Relaxed surfaces of Fe3Ni4Al8 (Pm-3m)

Miller indices refer to the conventional cell with roughly a = 5.7 Å. A slab's termination, or an adsorbate's site, needn't be the most stable one. Unless it was free, the lattice is the bulk crystal's, which may come from another functional.

A (110) slab (24 Al, 9 Fe and 12 Ni atoms, net moment 4.3 μB), relaxed in r2SCAN with the first 15 atoms held:
45
Lattice="5.7255 0 0 0 8.0863 0 0 0 24.2572" pbc="T T F"
Al 1.435 0 11.132
Al 4.291 0 11.132
Ni 0 2.022 11.122
Fe 2.863 2.022 11.122
Al 1.435 4.043 11.113
Al 4.291 4.043 11.113
Ni 0 6.065 11.122
Fe 2.863 6.065 11.122
Ni 2.863 0 13.144
Al 1.435 2.012 13.144
Al 4.291 2.012 13.144
Fe 0 4.043 13.144
Ni 2.863 4.043 13.144
Al 1.435 6.074 13.144
Al 4.291 6.074 13.144
Al 1.429 0 7.043
Al 4.296 0 7.043
Al 1.329 4.043 7.011
Al 4.397 4.043 7.011
Ni 0 1.989 7.134
Fe 2.863 2.094 7.119
Fe 2.863 5.992 7.119
Ni 0 6.097 7.134
Fe 0 0 9.137
Ni 2.863 0 9.11
Al 1.401 2.042 9.113
Al 4.324 2.042 9.113
Ni 2.863 4.043 9.089
Al 1.401 6.044 9.113
Al 4.324 6.044 9.113
Al 1.429 0 15.135
Al 4.296 0 15.135
Fe 2.863 2.017 15.146
Fe 2.863 6.07 15.146
Ni 0 2.008 15.182
Al 1.411 4.043 15.179
Al 4.315 4.043 15.179
Ni 0 6.078 15.182
Ni 2.863 4.043 17.04
Ni 2.863 0 17.104
Al 1.463 2.042 17.234
Al 4.263 2.042 17.234
Al 1.463 6.044 17.234
Al 4.263 6.044 17.234
Fe 0 0 17.272

A (210) slab (32 Al, 12 Fe and 16 Ni atoms, net moment 7.6 μB), relaxed in r2SCAN with the first 26 atoms held:
60
Lattice="5.7255 0 0 0 12.7856 0 0 0 24.3802" pbc="T T F"
Ni 0 0 10.269
Fe 2.863 0 10.269
Fe 0 6.393 10.269
Ni 2.863 6.393 10.269
Al 1.435 1.921 10.9
Al 4.291 1.921 10.9
Al 1.435 8.319 10.912
Al 4.291 8.319 10.912
Ni 0 3.836 11.548
Fe 2.863 3.836 11.548
Ni 2.863 10.229 11.548
Al 1.435 5.751 12.196
Al 4.291 5.751 12.196
Al 1.435 12.138 12.184
Al 4.291 12.138 12.184
Fe 0 1.279 12.826
Ni 2.863 1.279 12.826
Ni 0 7.671 12.826
Fe 2.863 7.671 12.826
Al 1.435 3.205 13.469
Al 4.291 3.205 13.469
Al 1.435 9.592 13.457
Al 4.291 9.592 13.457
Ni 2.863 5.114 14.105
Ni 0 11.507 14.105
Fe 2.863 11.507 14.105
Al 1.441 9.772 7.181
Al 4.285 9.772 7.181
Fe 2.863 4.771 7.715
Fe 0 11.706 7.691
Ni 0 5.174 7.818
Ni 2.863 11.566 7.83
Al 1.482 0.775 8.328
Al 4.244 0.775 8.328
Al 1.482 6.969 8.274
Al 4.244 6.969 8.274
Ni 0 8.889 8.929
Fe 2.863 8.907 8.953
Ni 2.863 2.591 9.058
Al 1.387 4.421 9.642
Al 4.338 4.421 9.642
Al 1.425 10.853 9.682
Al 4.3 10.853 9.682
Al 1.38 7.022 14.714
Al 4.345 7.022 14.714
Al 1.385 0.669 14.751
Al 4.34 0.669 14.751
Ni 0 2.587 15.307
Ni 2.863 8.94 15.365
Fe 0 9.047 15.459
Fe 2.863 2.553 15.576
Al 1.476 10.9 16.044
Al 4.25 10.9 16.044
Al 1.315 4.459 16.071
Al 4.411 4.459 16.071
Ni 2.863 0.07 16.447
Fe 2.863 6.284 16.583
Ni 0 6.414 16.619
Al 1.458 8.185 17.201
Al 4.268 8.185 17.201

A (111) slab (32 Al, 12 Fe and 16 Ni atoms, net moment 4.8 μB), relaxed in r2SCAN with the first 23 atoms held:
60
Lattice="8.0863 0 0 4.0432 7.0092 0 0 0 26.5346" pbc="T T F"
Al 0 0.001 11.204
Al 4.043 0.012 11.189
Al 2.031 3.517 11.2
Al 6.055 3.517 11.2
Ni 2.022 1.179 12.024
Ni 6.065 1.179 12.024
Ni 4.043 4.683 12.024
Ni 8.086 4.683 12.024
Al 4.043 2.356 12.844
Al 6.055 5.85 12.848
Al 10.117 5.85 12.848
Al 8.086 2.345 12.859
Fe 4.043 0.012 13.675
Fe 6.065 3.517 13.675
Fe 10.108 3.517 13.675
Al 2.012 1.184 14.503
Al 6.074 1.184 14.503
Al 4.043 4.689 14.492
Al 8.086 4.678 14.507
Ni 4.043 2.351 15.327
Ni 8.086 2.351 15.327
Ni 6.065 5.855 15.327
Ni 10.108 5.855 15.327
Fe 1.942 1.126 7.207
Fe 6.144 1.126 7.207
Fe 4.043 4.7 7.207
Al 4.043 2.31 7.947
Al 8.086 2.511 7.911
Al 6.199 5.754 7.902
Al 9.974 5.754 7.902
Ni 4.043 6.997 8.542
Ni 4.043 0.008 8.699
Ni 2.043 3.492 8.691
Ni 6.044 3.492 8.691
Al 2.026 1.173 9.602
Al 6.061 1.173 9.602
Al 4.043 4.669 9.605
Al 8.086 4.684 9.565
Fe 8.086 2.34 10.389
Fe 6.059 5.853 10.383
Fe 10.114 5.853 10.383
Al 8.086 0.025 16.123
Al 4.043 0.012 16.165
Al 6.075 3.52 16.156
Al 10.097 3.52 16.156
Fe 2.006 1.178 16.93
Fe 6.081 1.178 16.93
Fe 4.043 4.711 16.927
Al 4.043 2.347 17.806
Al 8.086 2.357 17.868
Al 6.068 5.867 17.869
Al 10.105 5.867 17.869
Ni 8.086 0.027 18.538
Ni 2.056 3.508 18.548
Ni 6.03 3.508 18.548
Ni 4.043 0.058 18.553
Al 8.086 4.695 19.202
Al 1.982 1.159 19.365
Al 6.104 1.159 19.365
Al 4.043 4.753 19.368

A (211) slab (40 Al, 15 Fe and 20 Ni atoms, net moment 8.8 μB), relaxed in r2SCAN:
75
Lattice="8.0917 0 0 -0.0107 9.9081 0 0 0 25.8249" pbc="T T F"
Al 6.221 2.517 7.086
Fe 6.107 0.035 7.231
Al 6.045 7.408 7.161
Ni 5.906 4.896 7.269
Al 3.952 0.771 8.21
Al 0.123 0.86 8.215
Fe 4.067 3.252 8.174
Al 3.951 5.807 8.196
Al 7.995 5.785 8.173
Ni 4.071 8.249 8.318
Ni 7.996 8.275 8.347
Al 1.986 4.139 9.314
Fe 1.935 6.672 9.292
Al 2.031 9.133 9.29
Ni 6.098 1.628 9.428
Ni 2.059 1.708 9.412
Al 6.121 4.107 9.443
Fe 6.037 6.584 9.495
Al 6.013 9.066 9.503
Fe 0.037 0.004 10.56
Al 4.061 2.448 10.569
Al 0.037 2.483 10.553
Ni 4.033 4.943 10.553
Ni 0.027 4.967 10.551
Al 4.006 7.438 10.576
Al 8.067 7.433 10.622
Al 2.054 0.831 11.709
Fe 2.045 3.318 11.736
Fe 6.079 3.295 11.744
Al 2.015 5.78 11.747
Ni 2.011 8.265 11.731
Al 6.089 0.817 11.75
Al 6.083 5.774 11.763
Ni 6.052 8.252 11.778
Ni 0.029 1.65 12.91
Ni 4.059 1.651 12.904
Al 0.019 4.131 12.906
Al 4.043 4.124 12.915
Fe 4.036 6.603 12.908
Al -0.002 9.074 12.915
Al 4.049 9.082 12.905
Al 2.046 2.488 14.091
Al 6.091 2.468 14.076
Ni 2.023 4.951 14.083
Ni 6.065 4.956 14.052
Al 2.018 7.421 14.064
Al 6.084 7.436 14.061
Fe 2.035 9.896 14.068
Fe 6.076 9.906 14.08
Al 4.068 0.861 15.224
Al 0.006 5.767 15.2
Al 4.015 5.766 15.237
Al 0.024 0.82 15.265
Fe 0.029 3.291 15.257
Ni 0.04 8.232 15.273
Ni 4.037 8.263 15.277
Al 6.023 4.111 16.316
Fe 6.055 6.603 16.339
Ni 2.06 1.605 16.393
Ni 6.083 1.645 16.408
Al 6.127 9.093 16.375
Al 2.043 4.089 16.505
Fe 1.976 6.561 16.542
Al 1.998 9.102 16.488
Ni 8.025 4.907 17.474
Ni 4.083 4.975 17.493
Fe 4.106 0.082 17.648
Al 0.137 2.418 17.598
Al 3.937 2.556 17.561
Al 3.986 7.419 17.654
Al 8.04 7.396 17.651
Ni 5.989 8.226 18.542
Fe 6.11 3.192 18.561
Al 6.297 0.68 18.739
Al 6.068 5.725 18.671
